Relaxed surfaces of Mg3V7Si5O20 (C2/m)

Miller indices refer to the conventional cell with roughly a = 19.1 Å, b = 5.8 Å, c = 14.1 Å, beta = 118.7°. A slab's termination, or an adsorbate's site, needn't be the most stable one. Unless it was free, the lattice is the bulk crystal's, which may come from another functional.

A (001) slab (12 Mg, 80 O, 20 Si and 28 V atoms), relaxed in r2SCAN+U:
140
Lattice="5.856 0 0 0 18.9912 0 0 0 26.9173" pbc="T T F"
V 5.758 0.033 7.535
O 4.228 1.243 7.937
O 2.939 15.698 7.936
O 1.526 1.186 7.978
O 2.93 5.988 8.023
O 5.788 6.35 7.993
O 4.501 10.775 8.023
O 1.36 10.711 8.056
O 5.854 15.284 8.083
Si 2.906 4.354 8.239
Si 5.846 13.676 8.287
V 5.832 2.524 8.451
V 2.922 11.687 8.462
V 1.421 16.715 8.484
V 4.449 16.729 8.522
V 4.304 7.268 8.583
V 1.511 7.435 8.576
Si 2.891 0.847 8.807
Si 5.84 10.386 8.857
O 1.518 3.895 9.059
O 4.294 3.897 9.066
O 5.795 8.738 9.113
O 1.455 13.255 9.077
O 4.39 13.263 9.087
O 2.928 18.196 9.064
O 3.009 8.637 9.345
O 0.005 18.136 9.326
V 5.829 5.219 9.718
V 2.92 14.672 9.724
O 2.916 1.667 10.265
O 5.853 11.17 10.339
O 5.848 1.62 10.381
O 2.94 11.097 10.416
O 1.59 6.419 10.452
O 4.261 6.435 10.466
O 1.339 15.933 10.459
O 4.527 15.91 10.462
Si 2.961 9.455 10.739
Si 0.009 18.988 10.738
Mg 1.453 2.986 10.969
Mg 4.392 2.984 10.971
V 0.028 7.752 10.992
Mg 1.479 12.459 10.999
Mg 4.385 12.468 11.002
V 2.954 17.235 10.965
Si 2.917 5.99 11.329
Si 0.01 15.482 11.331
O 2.927 4.351 11.564
O 1.598 9.059 11.588
O 4.303 9.058 11.617
O 0.01 13.846 11.571
O 1.359 18.555 11.576
O 4.517 18.555 11.58
O 0.002 4.29 11.663
O 2.927 13.784 11.686
V 2.932 0.82 12.221
V 0.014 10.314 12.251
O 2.933 6.805 12.759
O 0.006 16.294 12.772
O 1.339 2.053 12.901
O 4.523 2.052 12.9
O 0.008 6.736 12.851
O 1.599 11.557 12.925
O 4.273 11.556 12.926
O 2.933 16.238 12.856
Si 0.007 5.096 13.111
Si 2.931 14.596 13.128
V 2.933 3.36 13.449
Mg 1.475 8.116 13.456
Mg 4.403 8.109 13.459
V 0.005 12.865 13.466
Mg 1.47 17.608 13.453
Mg 4.398 17.609 13.461
Si 0.003 1.63 13.786
Si 2.935 11.13 13.803
O 1.345 4.67 13.988
O 4.527 4.668 13.989
O 1.595 14.173 14.015
O 4.267 14.173 14.014
O 2.936 9.489 14.063
O 2.934 18.922 14.142
O 0.005 18.979 14.058
O 0.005 9.42 14.155
V 2.942 5.912 14.663
V 0.004 15.406 14.693
O 5.855 2.442 15.228
O 2.938 2.38 15.344
O 1.375 7.168 15.297
O 4.526 7.167 15.327
O 2.93 11.936 15.252
O 1.589 16.662 15.334
O 4.287 16.662 15.338
O 5.855 11.875 15.35
Si 2.939 0.744 15.583
Si 5.845 10.236 15.586
Mg 1.457 3.757 15.913
Mg 4.407 3.766 15.916
V 2.956 8.474 15.923
Mg 1.464 13.242 15.943
Mg 4.381 13.24 15.945
V 0.026 17.982 15.949
Si 0.033 6.77 16.176
Si 2.937 16.229 16.176
O 1.333 9.791 16.448
O 1.599 0.316 16.452
O 4.267 0.292 16.456
O 0.012 5.128 16.499
O 4.518 9.807 16.462
O 2.92 14.605 16.533
O 2.925 5.055 16.575
O 5.844 14.559 16.649
V 5.848 1.553 17.19
V 2.901 11.006 17.197
O 0.081 7.589 17.569
O 2.933 17.081 17.589
O 1.462 2.962 17.827
O 4.383 2.971 17.838
O 2.867 7.488 17.802
O 1.366 12.328 17.848
O 4.446 12.33 17.856
O 0 17.021 17.851
Si 2.912 5.84 18.057
Si 5.819 15.379 18.107
V 4.439 8.791 18.339
V 1.376 8.958 18.331
V 1.521 18.488 18.392
V 4.349 18.502 18.431
V 5.85 4.538 18.452
V 2.904 13.702 18.464
Si 2.918 2.55 18.628
Si 5.834 11.872 18.675
O 2.926 0.942 18.832
O 1.574 5.45 18.892
O 4.288 5.515 18.858
O 2.86 9.875 18.922
O 0.002 10.237 18.892
O 4.454 15.04 18.937
O 0.011 0.527 18.979
O 1.3 14.982 18.977
V 2.831 16.192 19.38

A (001) slab (12 Mg, 80 O, 20 Si and 28 V atoms), relaxed in r2SCAN+U with the first 42 atoms held:
140
Lattice="5.856 0 0 0 18.9912 0 0 0 26.3563" pbc="T T F"
Si 2.911 7.618 11.317
Si 5.839 17.114 11.317
O 1.347 1.13 11.564
O 4.5 1.126 11.562
O 2.91 5.999 11.594
O 1.572 10.622 11.562
O 4.275 10.625 11.564
O 5.838 15.494 11.594
O 0.013 5.946 11.724
O 2.941 15.441 11.724
V 2.907 2.414 12.201
V 5.835 11.91 12.201
O 2.922 8.425 12.762
O 5.85 17.921 12.762
O 4.523 3.637 12.918
O 1.34 3.653 12.927
O 0.005 8.366 12.881
O 1.595 13.133 12.918
O 4.268 13.149 12.927
O 2.933 17.861 12.881
Si 0.014 6.734 13.172
Si 2.942 16.23 13.172
V 2.956 4.973 13.441
V 0.028 14.469 13.441
Mg 1.471 0.223 13.463
Mg 4.387 0.231 13.466
Mg 1.459 9.727 13.466
Mg 4.399 9.719 13.463
Si 0.003 3.224 13.793
Si 2.931 12.719 13.793
O 1.358 6.291 14.027
O 4.523 6.294 14.025
O 1.595 15.789 14.025
O 4.286 15.786 14.027
O 2.929 1.54 14.141
O 0.004 1.588 14.052
O 0.001 11.036 14.141
O 2.932 11.084 14.052
V 2.934 7.545 14.692
V 0.006 17.04 14.692
O 0.003 4.042 15.231
O 2.931 13.538 15.231
V 5.776 1.599 7.496
V 2.848 11.094 7.496
O 1.54 2.745 7.931
O 4.246 2.794 7.886
O 5.85 7.755 7.921
O 4.468 12.241 7.931
O 1.318 12.289 7.886
O 2.922 17.251 7.921
O 2.92 7.439 7.953
O 5.848 16.934 7.953
Si 2.914 5.843 8.202
Si 5.842 15.339 8.202
V 4.352 8.801 8.442
V 1.424 18.296 8.442
V 0.003 4.079 8.461
V 1.499 8.826 8.482
V 2.931 13.575 8.461
V 4.427 18.321 8.482
Si 2.907 2.396 8.746
Si 5.835 11.891 8.746
O 2.918 0.761 9.03
O 4.305 5.428 9.045
O 5.846 10.256 9.03
O 1.377 14.924 9.045
O 1.525 5.44 9.05
O 4.453 14.936 9.05
O 5.855 0.702 9.294
O 2.927 10.197 9.294
V 5.819 6.763 9.743
V 2.891 16.258 9.743
O 2.937 3.187 10.207
O 0.009 12.683 10.207
O 5.834 3.136 10.361
O 1.579 8.02 10.432
O 4.241 8.037 10.435
O 2.906 12.631 10.361
O 1.313 17.532 10.435
O 4.507 17.516 10.432
Si 5.85 1.527 10.72
Si 2.922 11.023 10.72
V 1.459 4.521 10.961
V 4.393 4.599 10.991
V 0.006 9.324 10.953
V 4.387 14.017 10.961
V 1.465 14.095 10.991
V 2.934 18.819 10.953
O 2.937 4.01 15.335
O 0.009 13.505 15.335
O 1.35 8.78 15.351
O 4.522 8.781 15.353
O 1.594 18.277 15.353
O 4.278 18.275 15.351
Si 2.931 2.369 15.566
Si 0.003 11.865 15.566
V 0.005 0.581 15.918
Mg 1.473 5.366 15.919
Mg 4.403 5.383 15.912
V 2.933 10.077 15.918
Mg 1.475 14.879 15.912
Mg 4.401 14.862 15.919
Si 0.009 8.397 16.245
Si 2.937 17.893 16.245
O 1.555 1.975 16.399
O 4.289 1.95 16.404
O 1.361 11.446 16.404
O 4.483 11.471 16.399
O 0.014 6.734 16.544
O 2.942 16.229 16.544
O 2.939 6.646 16.593
O 0.011 16.141 16.593
V 5.847 3.132 17.204
V 2.919 12.627 17.204
O 0.01 9.227 17.629
O 2.938 18.723 17.629
O 1.487 4.472 17.84
O 4.413 4.454 17.809
O 2.947 9.083 17.834
O 1.485 13.95 17.809
O 4.415 13.968 17.84
O 0.019 18.578 17.834
Si 2.948 7.445 18.069
Si 0.02 16.941 18.069
Mg 1.551 0.977 18.29
Mg 4.337 0.969 18.288
Mg 1.409 10.465 18.288
Mg 4.479 10.473 18.29
V 0.03 6.124 18.48
V 2.958 15.619 18.48
Si 2.941 3.955 18.619
Si 0.013 13.45 18.619
O 0.018 2.094 18.678
O 2.946 11.589 18.678
O 2.947 2.348 18.833
O 0.019 11.844 18.833
O 1.598 7.036 18.894
O 4.297 7.018 18.886
O 1.369 16.514 18.886
O 4.526 16.531 18.894

A (100) slab (12 Mg, 80 O, 20 Si and 28 V atoms), relaxed in r2SCAN+U:
140
Lattice="5.856 0 0 0 14.0723 0 0 0 31.2355" pbc="T T F"
O 1.885 1.209 7.342
O 5.054 1.247 7.362
Mg 4.688 4.328 7.65
V 3.465 0.449 7.953
O 0.466 3.438 8.022
Si 0.56 1.795 8.087
O 3.56 10.4 8.124
Si 0.607 12.478 8.114
O 0.631 10.849 8.199
V 0.78 7.064 8.332
O 3.304 3.413 8.363
V 5.074 9.514 8.834
O 2.065 13.023 8.829
O 5.018 13.015 8.837
O 4.912 5.943 8.856
V 2.042 9.509 8.895
O 2.266 5.979 8.961
O 0.598 1.267 9.694
V 0.7 4.687 9.682
Si 3.596 6.505 9.746
O 3.601 8.155 9.691
V 3.544 11.752 9.708
O 3.514 1.273 9.83
Si 3.483 2.95 9.858
O 0.605 8.243 9.923
Mg 2.065 0.077 10.581
Mg 4.991 0.088 10.565
O 4.879 3.537 10.574
O 5.126 10.624 10.624
O 1.944 10.653 10.637
O 2.166 3.528 10.686
O 3.595 5.965 11.309
O 0.632 5.999 11.423
V 3.511 9.453 11.404
Si 0.595 11.248 11.389
O 0.6 12.895 11.359
V 0.59 2.399 11.465
Si 0.615 7.649 11.469
O 3.544 12.978 11.484
O 1.965 8.224 12.206
O 5.127 8.239 12.205
O 2.196 1.305 12.349
O 4.863 1.297 12.341
Mg 2.086 4.767 12.289
Mg 5.012 4.753 12.253
O 0.597 10.719 12.943
V 0.61 0.11 13.08
Si 3.534 1.871 13.136
O 3.55 3.532 13.121
V 3.569 7.141 13.109
O 3.561 10.81 13.054
Si 3.553 12.463 13.054
O 0.613 3.599 13.206
V 5.001 9.481 13.944
V 2.088 9.55 13.889
O 2.206 12.997 13.852
O 4.894 12.997 13.862
O 1.972 5.999 13.971
O 5.126 5.995 13.964
O 3.541 1.323 14.704
Si 0.617 6.554 14.736
O 0.63 8.2 14.738
V 0.639 11.857 14.731
O 0.61 1.375 14.779
Si 0.615 3.031 14.756
V 3.53 4.813 14.8
O 3.529 8.309 14.895
O 1.954 3.588 15.547
O 5.137 3.601 15.545
Mg 2.077 0.149 15.599
Mg 5.005 0.14 15.599
O 2.209 10.76 15.652
O 4.882 10.773 15.651
O 0.601 6.053 16.302
V 0.602 9.548 16.397
Si 3.543 11.33 16.441
O 3.538 12.986 16.418
V 3.567 2.505 16.466
O 3.558 6.161 16.459
Si 3.545 7.807 16.461
O 0.613 13.039 16.493
O 2.198 8.367 17.234
O 4.9 8.363 17.226
O 1.966 1.365 17.335
O 5.134 1.365 17.345
V 5.016 4.811 17.308
V 2.073 4.881 17.253
O 3.541 10.762 17.992
V 3.538 0.179 18.117
Si 0.625 1.898 18.143
O 0.633 3.552 18.144
V 0.641 7.22 18.088
O 0.622 10.829 18.076
Si 0.606 12.491 18.061
O 3.525 3.643 18.255
O 5.124 13.056 18.849
Mg 2.084 9.608 18.944
Mg 5.014 9.594 18.908
O 1.935 13.064 18.856
O 2.199 6.122 18.993
O 4.893 6.137 18.991
O 0.616 1.383 19.714
Si 3.543 6.712 19.729
V 3.518 11.963 19.732
O 3.528 1.467 19.838
Si 3.523 3.114 19.809
V 0.583 4.909 19.794
O 3.56 8.362 19.774
O 0.667 8.396 19.888
O 5.094 10.833 20.511
Mg 2.063 0.202 20.632
Mg 4.993 0.213 20.616
O 2.198 3.738 20.574
O 4.872 3.708 20.56
O 1.952 10.824 20.624
O 3.533 6.118 21.275
Si 0.555 11.411 21.34
O 0.586 13.088 21.367
V 0.616 2.61 21.489
O 0.673 6.207 21.506
Si 0.668 7.856 21.451
V 3.628 9.675 21.515
O 3.526 13.094 21.503
O 5.194 8.383 22.236
V 4.97 4.853 22.302
O 1.984 8.419 22.341
O 2.09 1.346 22.36
O 4.993 1.339 22.368
V 2.146 4.848 22.363
O 0.376 10.948 22.834
V 3.708 7.297 22.864
O 3.559 3.512 22.999
Si 3.535 1.884 23.083
O 0.632 3.962 23.073
Si 3.488 12.567 23.111
O 3.394 10.924 23.175
V 0.537 13.913 23.244
Mg 1.76 10.033 23.547
O 2.126 13.115 23.835
O 4.813 13.152 23.856

A (10-1) slab (12 Mg, 80 O, 20 Si and 28 V atoms), relaxed in r2SCAN+U:
140
Lattice="5.856 0 0 0 17.4063 0 0 0 28.1247" pbc="T T F"
O 4.966 1.121 7.286
O 5.132 9.498 7.534
Mg 3.872 5.228 7.638
Si 5.1 13.033 7.704
V 5.016 16.695 7.892
O 0.451 3.357 7.975
O 3.652 3.366 8.002
V 5.132 7.742 8.026
O 0.604 12.173 8.104
O 3.751 12.157 8.072
Si 4.996 2.39 8.232
O 2.266 5.846 8.602
O 5.032 14.494 8.557
Si 2.118 0.402 8.691
Mg 0.626 10.282 8.693
Mg 3.754 10.279 8.692
O 2.038 14.502 8.845
O 5.165 5.859 8.86
V 1.937 3.733 9.004
O 0.891 8.125 9.247
O 3.512 8.141 9.246
V 2.182 12.658 9.314
O 0.704 16.904 9.31
O 3.479 16.863 9.326
Si 2.202 7.156 9.576
O 2.086 1.81 9.79
O 5.044 1.901 9.845
O 2.179 10.592 9.997
V 3.556 14.926 10.014
V 0.611 15.059 9.96
O 5.121 10.703 10.138
Si 5.111 5.291 10.362
O 0.63 4.357 10.57
O 3.754 4.388 10.62
V 5.117 8.645 10.635
O 3.75 12.939 10.732
O 0.566 13.016 10.732
V 5.01 17.34 10.653
Si 5.114 12.061 11.057
V 3.568 2.347 11.23
O 2.18 6.749 11.19
V 0.689 2.353 11.315
O 5.118 6.642 11.338
O 2.101 15.521 11.437
O 5.057 15.39 11.49
Si 2.176 10.117 11.609
O 0.839 9.198 11.934
O 3.516 9.198 11.924
O 0.782 0.34 12.035
O 3.472 0.356 12.048
V 2.158 4.754 11.982
V 2.173 13.515 12.028
Si 2.129 16.873 12.384
Mg 3.625 7.169 12.641
O 2.171 11.458 12.589
O 5.107 11.604 12.643
O 5.056 2.953 12.714
Mg 0.718 7.173 12.651
O 2.151 2.785 12.797
Si 5.091 14.938 13.086
V 5.085 0.931 13.344
O 0.575 5.188 13.34
V 5.097 9.59 13.307
O 3.73 5.204 13.358
O 0.581 14.023 13.371
O 3.749 14.018 13.372
Si 5.077 4.296 13.663
O 2.164 7.728 14.009
Mg 0.709 12.011 14.021
Mg 3.637 12.01 14.014
O 5.092 16.293 14.026
O 2.157 16.406 13.972
O 5.085 7.616 14.063
Si 2.149 2.319 14.373
O 0.802 1.411 14.678
O 3.503 1.427 14.696
V 2.157 5.684 14.692
O 0.821 10.003 14.664
O 3.509 9.999 14.664
V 2.169 14.431 14.728
Si 2.163 9.084 14.949
O 5.079 3.83 15.238
O 2.128 3.662 15.322
O 2.179 12.417 15.392
O 5.099 12.563 15.446
Mg 3.646 16.848 15.385
Mg 0.697 16.852 15.394
Si 5.057 7.148 15.652
O 0.544 6.259 15.987
O 3.709 6.275 16
V 5.101 10.506 16.007
V 5.086 1.861 16.053
O 0.588 14.824 16.112
O 3.767 14.824 16.101
Si 5.104 13.904 16.426
O 2.129 8.631 16.545
O 5.029 8.5 16.598
V 3.617 4.262 16.72
O 2.19 17.379 16.698
V 0.64 4.268 16.806
O 5.108 17.273 16.846
Si 2.186 11.96 16.979
O 3.494 11.005 17.303
O 0.822 11.082 17.303
O 0.826 2.227 17.416
V 2.082 6.681 17.383
V 2.189 15.377 17.4
O 3.558 2.258 17.466
Si 2.183 1.324 17.674
O 2.193 13.318 17.898
V 0.628 9.095 18.021
O 5.107 13.429 18.038
V 3.539 8.962 18.075
O 2.116 4.714 18.19
O 5.014 4.805 18.245
Si 5.13 16.865 18.459
O 3.632 7.118 18.726
O 0.551 7.158 18.71
V 5.11 11.363 18.721
O 0.584 15.881 18.789
O 3.819 15.896 18.788
V 4.865 2.881 19.032
O 2.237 0.756 19.176
O 4.966 9.519 19.19
Si 5.046 6.213 19.344
Mg 0.826 13.743 19.344
Mg 3.554 13.739 19.343
O 5.194 0.769 19.433
O 2.104 9.527 19.479
Si 2.068 4.225 19.804
O 3.532 11.848 19.931
O 0.724 3.249 20.033
O 0.823 11.864 19.963
V 2.205 16.279 20.009
O 3.378 3.257 20.06
V 2.089 7.325 20.144
Si 2.172 10.988 20.331
Mg 0.944 1.386 20.398
O 2.204 14.523 20.502
O 2.039 5.494 20.75
